Relaxed structures: P42/mnm MoO2(001) on P213 CoSi(100)

4 cells of MoO2(001) on 5 of CoSi(100), with [010] along [012]; the film is strained by −0.4% and −0.4% in the plane and +0.7% along its normal. The learned potential PET-MAD placed the film on the substrate, for up to three pairs of terminations. DFT then relaxed up to 6 Å on each side of the interface, with the rest of the substrate held and the rest of the film rigid, and the same atoms of each slab alone.

The interface (60 Co, 36 Mo, 72 O and 60 Si atoms), relaxed in r2SCAN+rVV10:
228
Lattice="4.3759 8.7518 0 -8.7518 4.3759 0 0 0 38.4" pbc="T T F"
Co 0.474 1.757 7.034
Si -1.705 2.561 6.968
Co -3.902 6.132 7.034
Co 0.473 6.132 7.034
Si -6.081 6.937 6.968
Si -1.705 6.937 6.968
Si 2.671 6.937 6.968
Co -3.902 10.508 7.034
Co 0.474 10.508 7.034
Si -1.705 11.313 6.968
Si -3.958 3.941 7.61
Si 0.418 3.941 7.61
Si -3.958 8.317 7.61
Si 0.418 8.317 7.61
Si -3.958 12.693 7.61
Co -6.108 4.793 7.843
Co -1.732 4.793 7.843
Co -6.108 9.169 7.843
Co -1.732 9.169 7.843
Co 2.644 9.169 7.843
Si -0.408 1.772 9.11
Co -2.637 2.651 9.123
Si -4.784 6.148 9.11
Si -0.408 6.148 9.11
Co -7.013 7.027 9.123
Co -2.637 7.027 9.123
Co 1.739 7.027 9.123
Si -4.784 10.524 9.11
Si -0.408 10.524 9.11
Co -2.637 11.402 9.123
Si -6.983 4.781 9.924
Si -2.607 4.781 9.924
Si 1.769 4.781 9.924
Si -2.607 9.157 9.924
Si 1.769 9.157 9.924
Co -4.836 3.902 10.004
Co -0.46 3.902 10.004
Co -4.836 8.278 10.004
Co -0.46 8.278 10.004
Co 3.916 8.278 10.004
Co 0.455 1.722 11.256
Si -1.78 2.591 11.297
Co -3.921 6.098 11.256
Co 0.455 6.098 11.256
Si -6.156 6.967 11.297
Si -1.78 6.967 11.297
Si 2.596 6.967 11.297
Co -3.921 10.474 11.256
Co 0.455 10.474 11.256
Si -1.78 11.343 11.297
Si -3.966 3.966 12.111
Si 0.41 3.966 12.111
Si -3.966 8.342 12.111
Si 0.41 8.342 12.111
Si -3.966 12.718 12.111
Co -6.108 4.832 12.157
Co -1.732 4.832 12.157
Co -6.108 9.207 12.157
Co -1.732 9.207 12.157
Co 2.644 9.207 12.157
Co -2.644 2.644 13.433
Co -7.019 7.019 13.433
Co -2.644 7.019 13.433
Co 1.732 7.019 13.433
Co -2.644 11.395 13.433
Si -0.41 1.778 13.479
Si -4.786 6.154 13.479
Si -0.41 6.154 13.479
Si -4.786 10.53 13.479
Si -0.41 10.53 13.479
Co -4.832 3.912 14.349
Co -0.448 3.908 14.35
Si -6.974 4.781 14.305
Si -2.592 4.775 14.285
Si 1.781 4.776 14.305
Co -0.446 8.306 14.314
Si -2.615 9.159 14.284
Si 1.794 9.167 14.294
Co -4.851 8.289 14.357
Co 3.925 8.292 14.36
Co 0.464 1.713 15.643
Co -3.924 6.078 15.605
Co 0.465 6.071 15.61
Si -1.751 6.974 15.617
Co -3.937 10.468 15.636
Co 0.473 10.491 15.623
Si -1.754 2.583 15.696
Si -6.167 6.959 15.715
Si 2.599 6.963 15.674
Si -1.789 11.342 15.665
Si 0.425 8.355 16.41
Si -3.945 3.933 16.489
Si 0.404 3.936 16.534
Co -6.093 4.784 16.543
Co -1.697 4.814 16.487
Si -4.023 8.348 16.515
Co -1.754 9.232 16.468
Si -3.991 12.716 16.534
Co -6.153 9.18 16.601
Co 2.65 9.234 16.553
Co -2.625 7.043 17.646
Co 1.694 7.066 17.74
Co -2.669 11.321 17.795
Co -2.637 2.617 17.867
Si -4.792 6.114 17.869
Si -0.369 6.145 17.939
Co -7.088 6.993 17.944
Si -4.865 10.548 17.89
Si -0.409 10.529 17.936
Si -0.457 1.791 18.075
Si -2.673 4.994 18.47
Co -0.558 8.328 18.502
Si -7.015 4.651 18.654
Co 3.867 8.327 18.685
Si -2.714 9.076 18.668
Co -4.732 3.956 18.794
Co -0.553 4.028 18.803
Si 1.728 4.852 18.835
Co -4.876 8.156 18.766
Si 1.651 9.151 18.805
Mo -6.638 6.376 20.343
Mo -4.419 10.508 20.284
O -0.123 0.894 20.423
O 2.083 5.335 20.416
O -4.89 7.043 20.489
O 1.555 9.014 20.5
O -4.458 3.291 20.591
Mo -2.594 3.778 20.56
O -0.632 4.386 20.647
Mo -0.441 8.272 20.679
O -2.785 11.192 20.66
O -2.143 7.627 20.797
O -6.351 4.876 21.778
O -3.021 5.289 21.831
O 0.208 6.857 21.844
O -1.963 2.399 21.911
O 1.355 3.009 21.874
Mo 0.755 4.934 21.938
O 3.568 7.361 21.856
O -4.183 9.143 21.911
Mo 3.058 9.26 21.87
O -0.809 9.729 21.873
Mo -5.841 2.923 21.961
Mo -3.58 7.244 22.004
O 0.088 1.002 23.2
O -4.324 3.284 23.241
Mo -2.506 3.865 23.189
O -0.699 4.513 23.225
O 2.249 5.408 23.208
O -5.072 6.735 23.249
O 1.549 8.866 23.196
O -2.123 7.652 23.293
O -2.899 11.148 23.262
Mo -6.874 6.078 23.388
Mo -0.296 8.282 23.392
Mo -4.702 10.438 23.371
Mo 0.774 4.982 24.475
Mo -3.591 7.142 24.526
Mo 2.968 9.369 24.482
Mo -1.41 11.555 24.504
O -2.003 2.453 24.602
O 1.354 3.143 24.602
O -6.366 4.634 24.61
O -2.978 5.3 24.578
O 0.193 6.819 24.598
O 3.55 7.531 24.622
O -4.188 8.997 24.619
O -0.799 9.727 24.609
O 0.023 1.081 25.919
O -4.353 3.269 25.919
Mo -2.501 3.888 25.917
O -0.649 4.505 25.918
O 2.211 5.457 25.919
Mo -6.877 6.076 25.917
O -5.025 6.693 25.918
O -2.165 7.645 25.919
Mo -0.313 8.264 25.917
O 1.539 8.881 25.918
Mo -4.689 10.452 25.917
O -2.837 11.069 25.918
O -2.03 2.475 27.327
O 1.402 3.111 27.326
O -6.406 4.663 27.327
O -2.974 5.299 27.326
O 0.158 6.851 27.327
O 3.59 7.487 27.326
O -4.218 9.039 27.327
O -0.786 9.675 27.326
Mo 0.781 4.979 27.504
Mo -3.595 7.167 27.504
Mo 2.969 9.355 27.504
Mo -1.407 11.543 27.504
O 0.033 1.082 28.748
O -4.343 3.27 28.748
Mo -2.501 3.886 28.74
O -0.659 4.5 28.747
O 2.221 5.458 28.748
Mo -6.877 6.074 28.74
O -5.035 6.688 28.747
O -2.155 7.646 28.748
Mo -0.313 8.262 28.74
O 1.529 8.876 28.747
Mo -4.689 10.45 28.74
O -2.847 11.064 28.747
O -2.016 2.436 30.033
O 1.39 3.149 30.029
O -6.392 4.624 30.033
O -2.986 5.337 30.029
O 0.172 6.812 30.033
O 3.578 7.525 30.029
O -4.204 9 30.033
O -0.798 9.713 30.029
Mo 0.779 4.98 30.08
Mo -3.597 7.168 30.08
Mo 2.967 9.356 30.08
Mo -1.409 11.544 30.08
Mo -2.505 3.886 31.19
Mo -6.88 6.074 31.19
Mo -0.317 8.262 31.19
Mo -4.693 10.45 31.19
O 0.123 1.115 31.449
O -4.253 3.303 31.449
O -0.756 4.475 31.44
O 2.311 5.491 31.449
O -5.132 6.663 31.44
O -2.065 7.679 31.449
O 1.432 8.851 31.44
O -2.944 11.039 31.44

The strained slab of P42/mnm MoO2(001) alone (36 Mo and 72 O atoms), relaxed in r2SCAN+rVV10:
108
Lattice="4.3759 8.7518 0 -8.7518 4.3759 0 0 0 24" pbc="T T F"
O 0.153 1.055 6.569
O -4.223 3.244 6.569
O -0.714 4.413 6.569
O 2.341 5.431 6.569
O -5.089 6.6 6.569
O -2.035 7.618 6.57
O 1.474 8.788 6.569
O -2.902 10.977 6.569
Mo -2.468 3.827 6.759
Mo -6.844 6.015 6.759
Mo -0.28 8.203 6.759
Mo -4.656 10.391 6.759
O -1.986 2.383 7.924
O 1.426 3.083 7.923
O -6.362 4.571 7.924
Mo 0.814 4.921 7.934
O -2.95 5.271 7.924
O 0.202 6.759 7.923
Mo -3.562 7.109 7.934
O 3.614 7.459 7.924
O -4.174 8.947 7.924
Mo 3.002 9.297 7.934
O -0.762 9.647 7.924
Mo -1.374 11.485 7.934
O 0.069 1.026 9.233
O -4.307 3.214 9.233
O -0.629 4.44 9.233
O 2.257 5.402 9.232
O -5.005 6.628 9.233
O -2.119 7.589 9.233
O 1.559 8.816 9.233
O -2.817 11.004 9.233
Mo -2.468 3.827 9.309
Mo -6.844 6.015 9.309
Mo -0.28 8.203 9.309
Mo -4.656 10.391 9.309
Mo 0.814 4.921 10.498
Mo -3.562 7.109 10.498
Mo 3.002 9.297 10.498
Mo -1.374 11.485 10.498
O -1.986 2.384 10.61
O 1.426 3.081 10.61
O -6.362 4.572 10.61
O -2.95 5.269 10.61
O 0.202 6.76 10.61
O 3.614 7.457 10.61
O -4.174 8.948 10.61
O -0.761 9.645 10.61
O 0.056 1.02 11.956
O -4.319 3.208 11.956
Mo -2.468 3.827 11.954
O -0.616 4.444 11.955
O 2.244 5.396 11.956
Mo -6.844 6.015 11.954
O -4.992 6.632 11.955
O -2.131 7.584 11.956
Mo -0.28 8.203 11.954
O 1.572 8.82 11.955
Mo -4.656 10.39 11.954
O -2.804 11.008 11.955
O -1.997 2.413 13.364
O 1.435 3.05 13.363
O -6.372 4.601 13.364
O -2.941 5.238 13.363
O 0.191 6.789 13.364
O 3.623 7.426 13.363
O -4.185 8.977 13.364
O -0.753 9.614 13.363
Mo 0.814 4.918 13.541
Mo -3.562 7.106 13.541
Mo 3.002 9.294 13.541
Mo -1.374 11.482 13.541
O 0.066 1.02 14.785
O -4.31 3.208 14.785
Mo -2.467 3.824 14.777
O -0.626 4.439 14.784
O 2.254 5.396 14.785
Mo -6.843 6.012 14.777
O -5.002 6.627 14.784
O -2.122 7.584 14.785
Mo -0.28 8.2 14.777
O 1.562 8.815 14.784
Mo -4.655 10.388 14.777
O -2.814 11.002 14.784
O -1.983 2.375 16.07
O 1.423 3.088 16.066
O -6.359 4.563 16.07
Mo 0.812 4.918 16.117
O -2.953 5.276 16.066
O 0.205 6.751 16.07
Mo -3.564 7.106 16.117
O 3.611 7.463 16.066
O -4.171 8.939 16.07
Mo 3 9.294 16.117
O -0.765 9.652 16.066
Mo -1.376 11.482 16.117
Mo -2.471 3.824 17.227
Mo -6.847 6.012 17.227
Mo -0.283 8.2 17.227
Mo -4.659 10.388 17.227
O 0.156 1.054 17.486
O -4.22 3.241 17.486
O -0.723 4.413 17.477
O 2.344 5.429 17.486
O -5.099 6.601 17.477
O -2.032 7.617 17.486
O 1.465 8.789 17.477
O -2.911 10.977 17.477
